Relaxed structures: P63/mmc Ta3AlC2(0001) on I4/mmm ZrAl3(101)

9 cells of Ta3AlC2(0001) on 2 of ZrAl3(101), with [4-510] along [010]; the film is strained by −0.8% and −4.0% in the plane and +2.0% along its normal. The learned potential PET-MAD placed the film on the substrate, for up to three pairs of terminations. DFT then relaxed up to 6 Å on each side of the interface, with the rest of the substrate held and the rest of the film rigid, and the same atoms of each slab alone.

The interface (54 Al, 36 C, 54 Ta and 12 Zr atoms), relaxed in r2SCAN+rVV10:
156
Lattice="-7.988 0 0 -1.997 -8.8186 0 0 0 43.2" pbc="T T F"
Al -7.989 -2.799 6.632
Al -3.995 -2.799 6.632
Al -5.992 -1.301 7.241
Al -1.998 -1.301 7.241
Zr -5.992 -8.145 7.6
Zr -1.998 -8.145 7.6
Al -7.989 -6.137 7.825
Al -3.995 -6.137 7.825
Zr -5.992 -4.099 8.382
Zr -1.998 -4.099 8.382
Al -7.989 -1.91 9.132
Al -3.996 -1.91 9.132
Al -7.989 -8.559 9.521
Al -3.995 -8.559 9.521
Al -5.993 -6.525 9.898
Al -1.999 -6.525 9.898
Al -7.988 -4.491 10.369
Al -3.994 -4.491 10.369
Al -5.993 -2.394 10.946
Al -1.999 -2.394 10.946
Zr -7.987 -0.166 11.456
Zr -3.993 -0.166 11.456
Al -7.988 -7.01 11.892
Al -3.994 -7.01 11.892
Zr -5.993 -5.041 12.363
Zr -1.993 -5.041 12.386
Al -4.004 -2.869 12.842
Al -7.981 -2.873 12.854
Al -5.995 -0.743 13.317
Al -2.009 -0.73 13.304
Al -5.97 -7.423 13.879
Al -2.035 -7.416 13.876
Al -4.002 -5.358 14.446
Al -7.963 -5.318 14.463
Al -5.991 -3.302 14.816
Al -2.001 -3.304 14.829
Zr -8.035 -1.109 15.143
Zr -3.991 -1.146 15.152
Al -8.018 -7.919 15.702
Al -4.016 -7.942 15.839
Zr -5.93 -5.928 16.496
Zr -1.994 -5.854 16.509
Al -4.024 -3.675 16.888
Al -7.948 -3.757 16.989
Al -1.999 -1.793 17.169
Al -6.072 -1.657 17.151
Al -6.233 -8.621 17.432
Al -1.956 -8.473 17.45
Ta -7.383 -5.873 19.311
Ta -1.604 -3.921 19.35
Ta -3.846 -1.933 19.315
Ta -4.452 -4.905 19.373
Ta -6.697 -2.98 19.44
Ta -8.052 -8.811 19.5
Ta -5.086 -7.778 19.506
Ta -2.251 -6.849 19.499
Ta -0.915 -0.985 19.536
C -6.827 -7.492 20.7
C -3.945 -6.494 20.739
C -9.046 -5.538 20.687
C -6.175 -4.601 20.664
C -3.298 -3.578 20.656
C -8.396 -2.642 20.713
C -5.513 -1.643 20.712
C -2.643 -0.658 20.716
C -9.732 -8.492 20.788
Ta -8.541 -7.186 22.05
Ta -5.668 -6.207 22.026
Ta -2.777 -5.226 22.022
Ta -7.883 -4.264 22.015
Ta -4.989 -3.281 22.007
Ta -2.123 -2.308 22.015
Ta -4.331 -0.34 22.041
Ta -3.448 -8.168 22.072
Ta -7.213 -1.328 22.068
C -5.163 -7.858 23.376
C -2.268 -6.873 23.375
C -7.37 -5.899 23.379
C -4.483 -4.921 23.369
C -1.598 -3.944 23.369
C -6.699 -2.976 23.371
C -3.826 -1.991 23.366
C -0.944 -1.011 23.372
C -6.04 -0.022 23.374
Ta -9.744 -8.529 24.668
Ta -6.86 -7.549 24.668
Ta -3.975 -6.569 24.668
Ta -9.079 -5.589 24.668
Ta -6.194 -4.61 24.668
Ta -3.31 -3.63 24.668
Ta -8.413 -2.65 24.668
Ta -5.529 -1.67 24.668
Ta -2.644 -0.69 24.668
Al -3.466 -8.218 26.919
Al -8.57 -7.238 26.919
Al -5.685 -6.258 26.919
Al -2.801 -5.279 26.919
Al -7.904 -4.299 26.919
Al -5.019 -3.319 26.919
Al -2.135 -2.339 26.919
Al -7.238 -1.359 26.919
Al -4.354 -0.379 26.919
Ta -9.745 -8.527 29.168
Ta -6.86 -7.547 29.168
Ta -3.976 -6.567 29.168
Ta -9.079 -5.588 29.168
Ta -6.195 -4.608 29.168
Ta -3.31 -3.628 29.168
Ta -8.414 -2.648 29.168
Ta -5.529 -1.668 29.168
Ta -2.645 -0.688 29.168
C -5.154 -7.859 30.476
C -2.269 -6.879 30.476
C -7.373 -5.899 30.476
C -4.488 -4.92 30.476
C -1.604 -3.94 30.476
C -6.707 -2.96 30.476
C -3.822 -1.98 30.476
C -0.938 -1 30.476
C -6.041 -0.02 30.476
Ta -3.449 -8.174 31.803
Ta -8.552 -7.194 31.803
Ta -5.668 -6.215 31.803
Ta -2.783 -5.235 31.803
Ta -7.887 -4.255 31.803
Ta -5.002 -3.275 31.803
Ta -2.117 -2.295 31.803
Ta -7.221 -1.315 31.803
Ta -4.336 -0.336 31.803
C -9.732 -8.488 33.131
C -6.847 -7.508 33.131
C -3.963 -6.528 33.131
C -9.066 -5.548 33.131
C -6.181 -4.569 33.131
C -3.297 -3.589 33.131
C -8.4 -2.609 33.131
C -5.516 -1.629 33.131
C -2.631 -0.649 33.131
Ta -8.023 -8.797 34.418
Ta -5.139 -7.818 34.418
Ta -2.254 -6.838 34.418
Ta -7.358 -5.858 34.418
Ta -4.473 -4.878 34.418
Ta -1.589 -3.898 34.418
Ta -6.692 -2.918 34.418
Ta -3.807 -1.938 34.418
Ta -0.923 -0.959 34.418
Al -3.438 -8.128 36.636
Al -8.541 -7.148 36.636
Al -5.657 -6.168 36.636
Al -2.772 -5.188 36.636
Al -7.876 -4.208 36.636
Al -4.991 -3.229 36.636
Al -2.107 -2.249 36.636
Al -7.21 -1.269 36.636
Al -4.325 -0.289 36.636

The slab of I4/mmm ZrAl3(101) alone (36 Al and 12 Zr atoms), relaxed in r2SCAN+rVV10:
48
Lattice="-7.988 0 0 -1.997 -8.8186 0 0 0 25.6" pbc="T T F"
Al -7.989 -2.799 7.207
Al -3.995 -2.799 7.207
Al -5.992 -1.301 7.816
Al -1.998 -1.301 7.816
Zr -5.992 -8.145 8.176
Zr -1.998 -8.145 8.176
Al -7.989 -6.137 8.401
Al -3.995 -6.137 8.401
Zr -5.992 -4.099 8.958
Zr -1.998 -4.099 8.958
Al -7.989 -1.91 9.708
Al -3.996 -1.91 9.708
Al -7.989 -8.559 10.097
Al -3.995 -8.559 10.097
Al -5.993 -6.525 10.474
Al -1.999 -6.525 10.474
Al -7.988 -4.491 10.945
Al -3.994 -4.491 10.945
Al -5.993 -2.394 11.522
Al -1.999 -2.394 11.522
Zr -7.987 -0.166 12.032
Zr -3.993 -0.166 12.032
Al -7.988 -7.01 12.468
Al -3.994 -7.01 12.468
Zr -5.985 -5.048 12.918
Zr -2.005 -5.047 12.927
Al -7.976 -2.839 13.428
Al -4.012 -2.848 13.437
Al -5.994 -0.757 13.938
Al -1.997 -0.738 13.955
Al -5.926 -7.459 14.456
Al -2.075 -7.456 14.476
Al -7.986 -5.382 14.915
Al -4.004 -5.406 14.958
Al -6 -3.261 15.343
Al -2.007 -3.315 15.261
Zr -8.008 -1.108 15.891
Zr -3.974 -1.104 15.878
Al -7.99 -7.872 16.134
Al -3.987 -7.985 16.777
Zr -6.016 -5.959 16.885
Zr -1.996 -5.891 16.906
Al -7.886 -3.763 17.264
Al -4.088 -3.801 17.26
Al -2.01 -2.295 17.682
Al -5.973 -1.877 17.801
Al -9.321 -8.364 18.379
Al -6.564 -8.398 18.358

The strained slab of P63/mmc Ta3AlC2(0001) alone (18 Al, 36 C and 54 Ta atoms), relaxed in r2SCAN+rVV10:
108
Lattice="-7.988 0 0 -1.997 -8.8186 0 0 0 30.24" pbc="T T F"
Ta -8.045 -8.76 6.541
Ta -5.161 -7.78 6.541
Ta -2.276 -6.8 6.541
Ta -7.38 -5.82 6.541
Ta -4.495 -4.84 6.541
Ta -1.611 -3.861 6.541
Ta -6.714 -2.881 6.541
Ta -3.829 -1.901 6.541
Ta -0.945 -0.921 6.541
C -9.749 -8.446 7.789
C -6.864 -7.466 7.789
C -3.98 -6.486 7.789
C -9.083 -5.506 7.789
C -6.199 -4.527 7.789
C -3.314 -3.547 7.789
C -8.418 -2.567 7.789
C -5.533 -1.587 7.789
C -2.648 -0.607 7.789
Ta -3.469 -8.133 9.108
Ta -8.572 -7.154 9.108
Ta -5.687 -6.174 9.108
Ta -2.803 -5.194 9.108
Ta -7.906 -4.214 9.108
Ta -5.022 -3.234 9.108
Ta -2.137 -2.254 9.108
Ta -7.241 -1.274 9.108
Ta -4.356 -0.295 9.108
C -8.061 -8.8 10.457
C -5.176 -7.82 10.457
C -2.292 -6.84 10.457
C -7.395 -5.86 10.457
C -4.51 -4.881 10.457
C -1.626 -3.901 10.457
C -6.729 -2.921 10.457
C -3.845 -1.941 10.457
C -0.96 -0.961 10.457
Ta -9.767 -8.489 11.762
Ta -6.882 -7.51 11.762
Ta -3.998 -6.53 11.762
Ta -9.101 -5.55 11.762
Ta -6.217 -4.57 11.762
Ta -3.332 -3.59 11.762
Ta -8.436 -2.61 11.762
Ta -5.551 -1.63 11.762
Ta -2.666 -0.651 11.762
Al -3.489 -8.179 14.013
Al -8.592 -7.199 14.013
Al -5.708 -6.219 14.013
Al -2.823 -5.239 14.013
Al -7.926 -4.259 14.013
Al -5.042 -3.279 14.013
Al -2.157 -2.3 14.013
Al -7.261 -1.32 14.013
Al -4.376 -0.34 14.013
Ta -9.767 -8.488 16.262
Ta -6.883 -7.508 16.262
Ta -3.998 -6.528 16.262
Ta -9.102 -5.548 16.262
Ta -6.217 -4.568 16.262
Ta -3.333 -3.588 16.262
Ta -8.436 -2.608 16.262
Ta -5.551 -1.629 16.262
Ta -2.667 -0.649 16.262
C -8.061 -8.799 17.57
C -5.176 -7.819 17.57
C -2.292 -6.84 17.57
C -7.395 -5.86 17.57
C -4.511 -4.88 17.57
C -1.626 -3.9 17.57
C -6.729 -2.92 17.57
C -3.845 -1.94 17.57
C -0.96 -0.961 17.57
Ta -3.471 -8.135 18.897
Ta -8.575 -7.155 18.897
Ta -5.69 -6.175 18.897
Ta -2.806 -5.195 18.897
Ta -7.909 -4.215 18.897
Ta -5.024 -3.236 18.897
Ta -2.14 -2.256 18.897
Ta -7.243 -1.276 18.897
Ta -4.359 -0.296 18.897
C -9.754 -8.448 20.225
C -6.87 -7.468 20.225
C -3.985 -6.489 20.225
C -9.088 -5.509 20.225
C -6.204 -4.529 20.225
C -3.319 -3.549 20.225
C -8.423 -2.569 20.225
C -5.538 -1.589 20.225
C -2.654 -0.61 20.225
Ta -8.046 -8.758 21.512
Ta -5.161 -7.778 21.512
Ta -2.277 -6.798 21.512
Ta -7.38 -5.818 21.512
Ta -4.495 -4.838 21.512
Ta -1.611 -3.859 21.512
Ta -6.714 -2.879 21.512
Ta -3.83 -1.899 21.512
Ta -0.945 -0.919 21.512
Al -3.46 -8.088 23.731
Al -8.564 -7.108 23.731
Al -5.679 -6.128 23.731
Al -2.795 -5.149 23.731
Al -7.898 -4.169 23.731
Al -5.013 -3.189 23.731
Al -2.129 -2.209 23.731
Al -7.232 -1.229 23.731
Al -4.348 -0.249 23.731

The interface (54 Al, 36 C, 54 Ta and 12 Zr atoms), relaxed in r2SCAN+rVV10:
156
Lattice="-7.988 0 0 -1.997 -8.8186 0 0 0 43.2" pbc="T T F"
Al -5.991 -6.398 6.594
Al -1.997 -6.398 6.594
Al -7.991 -4.35 7.186
Al -3.997 -4.35 7.186
Al -5.993 -2.399 7.704
Al -1.999 -2.399 7.704
Zr -7.99 -0.18 8.047
Zr -3.996 -0.18 8.047
Al -7.989 -6.987 8.47
Al -3.995 -6.987 8.47
Zr -5.993 -5.004 9.151
Zr -1.999 -5.004 9.151
Al -7.99 -2.825 9.591
Al -3.996 -2.825 9.591
Al -5.992 -0.726 10.005
Al -1.998 -0.726 10.005
Al -5.993 -7.479 10.504
Al -1.999 -7.479 10.504
Al -7.988 -5.369 11.047
Al -3.994 -5.369 11.047
Al -5.993 -3.274 11.522
Al -1.999 -3.274 11.522
Zr -7.988 -1.084 12.027
Zr -3.994 -1.084 12.027
Al -7.985 -7.94 12.469
Al -3.993 -7.949 12.476
Zr -5.992 -5.987 12.94
Zr -2.006 -5.986 12.943
Al -8.019 -3.719 13.424
Al -3.97 -3.728 13.42
Al -6.009 -1.65 13.958
Al -1.993 -1.617 14.025
Al -6.019 -8.389 14.528
Al -1.98 -8.417 14.496
Al -4.001 -6.433 14.899
Al -7.976 -6.277 14.891
Al -5.985 -4.225 15.128
Al -2.004 -4.22 15.222
Zr -4.099 -1.995 15.941
Zr -7.939 -1.925 16.054
Zr -1.916 -6.907 16.812
Al -3.996 -8.807 16.911
Zr -6.036 -6.728 16.881
Al -5.934 -0.09 17.037
Al -3.779 -4.926 17.156
Al -8.191 -4.654 17.261
Al -5.911 -3.415 17.472
Al -2.189 -2.799 17.478
Ta -2.224 -8.621 19.398
Ta -4.406 -6.649 19.404
Ta -3.134 -0.739 19.405
Ta -7.369 -7.607 19.459
Ta -1.582 -5.62 19.474
Ta -3.788 -3.641 19.522
Ta -5.999 -1.701 19.482
Ta -6.646 -4.724 19.586
Ta -0.805 -2.722 19.561
C -5.627 -7.928 20.722
C -2.734 -6.961 20.73
C -1.422 -1.065 20.732
C -7.866 -5.987 20.783
C -4.927 -5.005 20.776
C -2.065 -3.991 20.788
C -7.131 -3.04 20.809
C -4.293 -2.017 20.767
C -6.526 -0.077 20.759
Ta -3.917 -8.245 22.052
Ta -9.023 -7.26 22.076
Ta -6.126 -6.294 22.089
Ta -3.248 -5.304 22.093
Ta -8.349 -4.325 22.126
Ta -5.458 -3.339 22.109
Ta -2.581 -2.351 22.086
Ta -7.687 -1.374 22.087
Ta -4.801 -0.396 22.071
C -2.215 -8.553 23.421
C -7.311 -7.574 23.421
C -4.421 -6.601 23.421
C -1.54 -5.619 23.43
C -6.634 -4.641 23.43
C -3.749 -3.654 23.428
C -0.873 -2.67 23.429
C -5.978 -1.689 23.422
C -3.094 -0.708 23.421
Ta -5.601 -7.888 24.72
Ta -2.716 -6.908 24.72
Ta -7.82 -5.928 24.72
Ta -4.935 -4.949 24.72
Ta -2.051 -3.969 24.72
Ta -7.154 -2.989 24.72
Ta -4.27 -2.009 24.72
Ta -1.385 -1.029 24.72
Ta -6.488 -0.049 24.72
Al -3.891 -8.199 26.971
Al -8.994 -7.219 26.971
Al -6.11 -6.239 26.971
Al -3.225 -5.259 26.971
Al -8.329 -4.28 26.971
Al -5.444 -3.3 26.971
Al -2.56 -2.32 26.971
Al -7.663 -1.34 26.971
Al -4.779 -0.36 26.971
Ta -5.6 -7.89 29.22
Ta -2.716 -6.91 29.22
Ta -7.819 -5.93 29.22
Ta -4.935 -4.95 29.22
Ta -2.05 -3.97 29.22
Ta -7.154 -2.991 29.22
Ta -4.269 -2.011 29.22
Ta -1.384 -1.031 29.22
Ta -6.488 -0.051 29.22
C -2.204 -8.558 30.528
C -7.307 -7.578 30.528
C -4.422 -6.598 30.528
C -1.538 -5.619 30.528
C -6.641 -4.639 30.528
C -3.757 -3.659 30.528
C -0.872 -2.679 30.528
C -5.976 -1.699 30.528
C -3.091 -0.719 30.528
Ta -3.909 -8.243 31.855
Ta -9.012 -7.263 31.855
Ta -6.127 -6.283 31.855
Ta -3.243 -5.303 31.855
Ta -8.346 -4.323 31.855
Ta -5.462 -3.344 31.855
Ta -2.577 -2.364 31.855
Ta -7.681 -1.384 31.855
Ta -4.796 -0.404 31.855
C -5.614 -7.929 33.183
C -2.729 -6.949 33.183
C -7.833 -5.97 33.183
C -4.948 -4.99 33.183
C -2.063 -4.01 33.183
C -7.167 -3.03 33.183
C -4.282 -2.05 33.183
C -1.398 -1.07 33.183
C -6.501 -0.09 33.183
Ta -2.219 -8.6 34.47
Ta -7.322 -7.62 34.47
Ta -4.438 -6.64 34.47
Ta -1.553 -5.66 34.47
Ta -6.656 -4.68 34.47
Ta -3.772 -3.7 34.47
Ta -0.887 -2.72 34.47
Ta -5.991 -1.741 34.47
Ta -3.106 -0.761 34.47
Al -3.92 -8.289 36.688
Al -9.023 -7.309 36.688
Al -6.138 -6.33 36.688
Al -3.254 -5.35 36.688
Al -8.357 -4.37 36.688
Al -5.473 -3.39 36.688
Al -2.588 -2.41 36.688
Al -7.692 -1.43 36.688
Al -4.807 -0.451 36.688

The slab of I4/mmm ZrAl3(101) alone (36 Al and 12 Zr atoms), relaxed in r2SCAN+rVV10:
48
Lattice="-7.988 0 0 -1.997 -8.8186 0 0 0 25.6" pbc="T T F"
Al -5.991 -6.398 7.221
Al -1.997 -6.398 7.221
Al -7.991 -4.35 7.813
Al -3.997 -4.35 7.813
Al -5.993 -2.399 8.331
Al -1.999 -2.399 8.331
Zr -7.99 -0.18 8.674
Zr -3.996 -0.18 8.674
Al -7.989 -6.987 9.098
Al -3.995 -6.987 9.098
Zr -5.993 -5.004 9.779
Zr -1.999 -5.004 9.779
Al -7.99 -2.825 10.219
Al -3.996 -2.825 10.219
Al -5.992 -0.726 10.632
Al -1.998 -0.726 10.632
Al -5.993 -7.479 11.132
Al -1.999 -7.479 11.132
Al -7.988 -5.369 11.675
Al -3.994 -5.369 11.675
Al -5.993 -3.274 12.15
Al -1.999 -3.274 12.15
Zr -7.988 -1.084 12.654
Zr -3.994 -1.084 12.654
Al -7.984 -7.943 13.12
Al -3.99 -7.943 13.12
Zr -5.994 -5.97 13.58
Zr -2 -5.97 13.58
Al -7.986 -3.727 14.08
Al -3.992 -3.727 14.08
Al -5.988 -1.642 14.621
Al -1.994 -1.642 14.621
Al -5.989 -8.402 15.122
Al -1.995 -8.402 15.122
Al -7.988 -6.368 15.54
Al -3.994 -6.368 15.54
Al -5.996 -4.217 15.896
Al -2.002 -4.217 15.896
Zr -7.982 -2.023 16.591
Zr -3.988 -2.023 16.591
Al -7.988 -8.816 17.131
Al -3.995 -8.816 17.132
Zr -5.993 -6.802 17.462
Zr -1.999 -6.802 17.462
Al -7.982 -4.797 17.884
Al -3.988 -4.797 17.884
Al -5.985 -3.236 18.329
Al -1.991 -3.236 18.33

The interface (54 Al, 36 C, 54 Ta and 12 Zr atoms), relaxed in r2SCAN+rVV10:
156
Lattice="-7.988 0 0 -1.997 -8.8186 0 0 0 43.2" pbc="T T F"
Al -7.991 -8.24 6.557
Al -3.997 -8.24 6.557
Al -5.992 -6.434 6.946
Al -1.998 -6.434 6.946
Al -7.989 -4.441 7.503
Al -3.995 -4.441 7.503
Al -5.993 -2.404 8.072
Al -1.999 -2.404 8.072
Zr -7.989 -0.17 8.494
Zr -3.995 -0.17 8.494
Al -7.99 -6.982 8.972
Al -3.996 -6.982 8.972
Zr -5.992 -5.024 9.492
Zr -1.998 -5.024 9.492
Al -7.987 -2.826 9.949
Al -3.993 -2.826 9.949
Al -5.991 -0.755 10.416
Al -1.997 -0.755 10.416
Al -5.995 -7.472 10.927
Al -2.001 -7.472 10.927
Al -7.988 -5.332 11.438
Al -3.994 -5.332 11.438
Al -5.991 -3.279 11.909
Al -1.997 -3.279 11.909
Zr -7.974 -1.1 12.458
Zr -3.996 -1.097 12.469
Al -7.993 -7.952 12.857
Al -3.989 -7.959 12.852
Zr -5.995 -5.973 13.298
Zr -2.001 -5.96 13.303
Al -7.988 -3.719 13.819
Al -3.99 -3.74 13.857
Al -1.987 -1.679 14.452
Al -5.968 -1.643 14.511
Al -1.997 -8.453 14.879
Al -5.981 -8.445 14.875
Al -3.978 -6.36 15.173
Al -8.006 -6.327 15.181
Al -6.029 -4.161 15.643
Al -2.017 -4.164 15.725
Zr -3.863 -1.968 16.593
Zr -7.996 -1.93 16.624
Al -3.961 -8.717 17.02
Zr -6.023 -6.765 17.028
Zr -1.953 -6.784 17.089
Al -5.911 -0.079 17.091
Al -4.152 -4.799 17.33
Al -7.94 -4.663 17.384
Ta -5.242 -2.128 19.399
Ta -7.468 -0.164 19.44
Ta -6.556 -8.063 19.509
Ta -3.705 -6.995 19.452
Ta -5.891 -5.057 19.508
Ta -2.94 -4.06 19.498
Ta -8.081 -3.09 19.549
Ta -2.324 -1.166 19.459
Ta -8.731 -6.034 19.58
C -3.156 -8.659 20.745
C -4.67 -3.754 20.749
C -4.038 -0.86 20.746
C -8.248 -7.705 20.778
C -5.377 -6.708 20.782
C -2.485 -5.72 20.78
C -7.572 -4.737 20.83
C -1.801 -2.772 20.78
C -6.905 -1.787 20.756
Ta -4.842 -8.355 22.086
Ta -1.97 -7.377 22.078
Ta -7.063 -6.396 22.119
Ta -4.179 -5.406 22.094
Ta -1.301 -4.424 22.125
Ta -6.393 -3.447 22.099
Ta -3.517 -2.47 22.08
Ta -0.632 -1.485 22.092
Ta -5.734 -0.518 22.088
C -6.555 -8.044 23.436
C -3.675 -7.059 23.428
C -8.782 -6.083 23.436
C -5.889 -5.094 23.436
C -3.013 -4.115 23.437
C -8.104 -3.131 23.433
C -5.221 -2.156 23.438
C -2.34 -1.178 23.43
C -7.442 -0.196 23.43
Ta -3.161 -8.702 24.73
Ta -8.264 -7.722 24.73
Ta -5.38 -6.743 24.73
Ta -2.495 -5.763 24.73
Ta -7.599 -4.783 24.73
Ta -4.714 -3.803 24.73
Ta -1.83 -2.823 24.73
Ta -6.933 -1.843 24.73
Ta -4.048 -0.864 24.73
Al -4.871 -8.392 26.981
Al -1.986 -7.412 26.981
Al -7.09 -6.432 26.981
Al -4.205 -5.452 26.981
Al -1.321 -4.472 26.981
Al -6.424 -3.492 26.981
Al -3.539 -2.512 26.981
Al -0.655 -1.533 26.981
Al -5.758 -0.553 26.981
Ta -3.161 -8.7 29.23
Ta -8.265 -7.721 29.23
Ta -5.38 -6.741 29.23
Ta -2.496 -5.761 29.23
Ta -7.599 -4.781 29.23
Ta -4.715 -3.801 29.23
Ta -1.83 -2.821 29.23
Ta -6.934 -1.842 29.23
Ta -4.049 -0.862 29.23
C -6.558 -8.032 30.538
C -3.674 -7.053 30.538
C -8.777 -6.073 30.538
C -5.893 -5.093 30.538
C -3.008 -4.113 30.538
C -8.111 -3.133 30.538
C -5.227 -2.153 30.538
C -2.342 -1.173 30.538
C -7.446 -0.194 30.538
Ta -4.853 -8.348 31.865
Ta -1.969 -7.368 31.865
Ta -7.072 -6.388 31.865
Ta -4.188 -5.408 31.865
Ta -1.303 -4.428 31.865
Ta -6.406 -3.448 31.865
Ta -3.522 -2.469 31.865
Ta -0.637 -1.489 31.865
Ta -5.741 -0.509 31.865
C -3.148 -8.661 33.193
C -8.252 -7.681 33.193
C -5.367 -6.702 33.193
C -2.482 -5.722 33.193
C -7.586 -4.742 33.193
C -4.701 -3.762 33.193
C -1.817 -2.782 33.193
C -6.92 -1.802 33.193
C -4.036 -0.822 33.193
Ta -6.543 -7.991 34.48
Ta -3.659 -7.011 34.48
Ta -8.762 -6.031 34.48
Ta -5.878 -5.051 34.48
Ta -2.993 -4.072 34.48
Ta -8.096 -3.092 34.48
Ta -5.212 -2.112 34.48
Ta -2.327 -1.132 34.48
Ta -7.431 -0.152 34.48
Al -4.842 -8.301 36.699
Al -1.958 -7.321 36.699
Al -7.061 -6.341 36.699
Al -4.177 -5.362 36.699
Al -1.292 -4.382 36.699
Al -6.396 -3.402 36.699
Al -3.511 -2.422 36.699
Al -0.626 -1.442 36.699
Al -5.73 -0.462 36.699

The slab of I4/mmm ZrAl3(101) alone (36 Al and 12 Zr atoms), relaxed in r2SCAN+rVV10:
48
Lattice="-7.988 0 0 -1.997 -8.8186 0 0 0 24" pbc="T T F"
Al -7.991 -8.24 6.534
Al -3.997 -8.24 6.534
Al -5.992 -6.434 6.923
Al -1.998 -6.434 6.923
Al -7.989 -4.441 7.479
Al -3.995 -4.441 7.479
Al -5.993 -2.404 8.049
Al -1.999 -2.404 8.049
Zr -7.989 -0.17 8.471
Zr -3.995 -0.17 8.471
Al -7.99 -6.982 8.948
Al -3.996 -6.982 8.948
Zr -5.992 -5.024 9.469
Zr -1.998 -5.024 9.469
Al -7.987 -2.826 9.926
Al -3.993 -2.826 9.926
Al -5.991 -0.755 10.393
Al -1.997 -0.755 10.393
Al -5.995 -7.472 10.903
Al -2.001 -7.472 10.903
Al -7.988 -5.332 11.415
Al -3.994 -5.332 11.415
Al -5.991 -3.279 11.885
Al -1.997 -3.279 11.885
Zr -7.989 -1.085 12.431
Zr -3.995 -1.085 12.431
Al -7.99 -7.93 12.849
Al -3.996 -7.93 12.849
Zr -5.993 -5.96 13.302
Zr -1.999 -5.96 13.302
Al -7.986 -3.741 13.841
Al -3.992 -3.741 13.841
Al -5.99 -1.663 14.364
Al -1.996 -1.663 14.364
Al -5.995 -8.391 14.859
Al -2.001 -8.391 14.859
Al -7.991 -6.313 15.261
Al -3.998 -6.313 15.261
Al -5.99 -4.167 15.736
Al -1.996 -4.167 15.736
Zr -7.988 -1.984 16.334
Zr -3.994 -1.984 16.334
Al -7.987 -8.797 16.817
Al -3.993 -8.797 16.817
Zr -5.993 -6.766 17.184
Zr -1.999 -6.766 17.183
Al -7.985 -4.7 17.49
Al -3.991 -4.7 17.49
